Relaxed crystal structures

K4CaUSi4O14 (P-4n2), relaxed in HSE06:
{"group": "P-4n2", "cell": {"a": 9.409, "c": 8.361}, "sites": [["K", "4f", 0.1549, 0.3451, 0.25], ["K", "4g", 0.2869, 0.7869, 0.25], ["Ca", "2a", 0, 0, 0], ["U", "2b", 0, 0, 0.5], ["Si", "8i", 0.1169, 0.6192, 0.5539], ["O", "4e", 0, 0, 0.2828], ["O", "4f", 0.3851, 0.1149, 0.25], ["O", "4h", 0, 0.5, 0.0071], ["O", "8i", 0.053, 0.7702, 0.4944], ["O", "8i", 0.0863, 0.7689, 0.0167]]}

K2TiSi3O9 (P63/m), relaxed in HSE06:
{"group": "P6_3/m", "cell": {"a": 6.801, "c": 9.963}, "sites": [["K", "4f", "1/3", "2/3", 0.0572], ["Ti", "2b", 0, 0, 0], ["Si", "6h", 0.3769, 0.2472, 0.25], ["O", "6h", 0.4892, 0.0822, 0.25], ["O", "12i", 0.2447, 0.222, 0.1125]]}

Rb2TiSi3O9 (P63/m), relaxed in HSE06:
{"group": "P6_3/m", "cell": {"a": 6.931, "c": 9.984}, "sites": [["Rb", "4f", "1/3", "2/3", 0.0599], ["Ti", "2b", 0, 0, 0], ["Si", "6h", 0.3787, 0.238, 0.25], ["O", "6h", 0.4996, 0.0852, 0.25], ["O", "12i", 0.2469, 0.2067, 0.1129]]}
